Relaxed structures from a DFT study of a free-standing (11-20) film of 8 cation layers cut from wurtzite (P63mc) AlN; bare

They can include metastable forms, forms that only their symmetry keeps from distorting, and reference structures, such as a clean host or a free molecule. Many lattices were held, and may come from another functional. Learned potentials proposed many of the starting structures, and made any amorphous part.

A film (16 Al and 16 N atoms), relaxed in r2SCAN+rVV10:
32
Lattice="4.9695 0 0 0 5.3723 0 0 0 24.8" pbc="T T F"
N 1.833 1.783 6.983
N 4.317 3.58 6.982
Al 0.066 1.945 7.155
Al 2.55 3.418 7.155
Al 2.448 0.878 8.473
N 4.343 0.892 8.515
N 1.858 4.471 8.515
Al 4.932 4.485 8.473
N 1.871 1.777 10.068
Al 4.941 1.791 10.085
Al 2.456 3.572 10.085
N 4.356 3.587 10.067
Al 2.455 0.889 11.619
N 4.352 0.892 11.627
N 1.867 4.471 11.627
Al 4.94 4.474 11.619
N 1.867 1.785 13.173
Al 4.94 1.788 13.18
Al 2.455 3.575 13.18
N 4.352 3.579 13.173
Al 2.455 0.886 14.715
N 4.355 0.901 14.732
N 1.871 4.463 14.732
Al 4.94 4.477 14.715
N 1.857 1.785 16.285
Al 4.932 1.799 16.326
Al 2.447 3.564 16.326
N 4.342 3.579 16.285
Al 2.55 0.732 17.644
Al 0.065 4.632 17.644
N 4.317 0.894 17.817
N 1.832 4.469 17.818
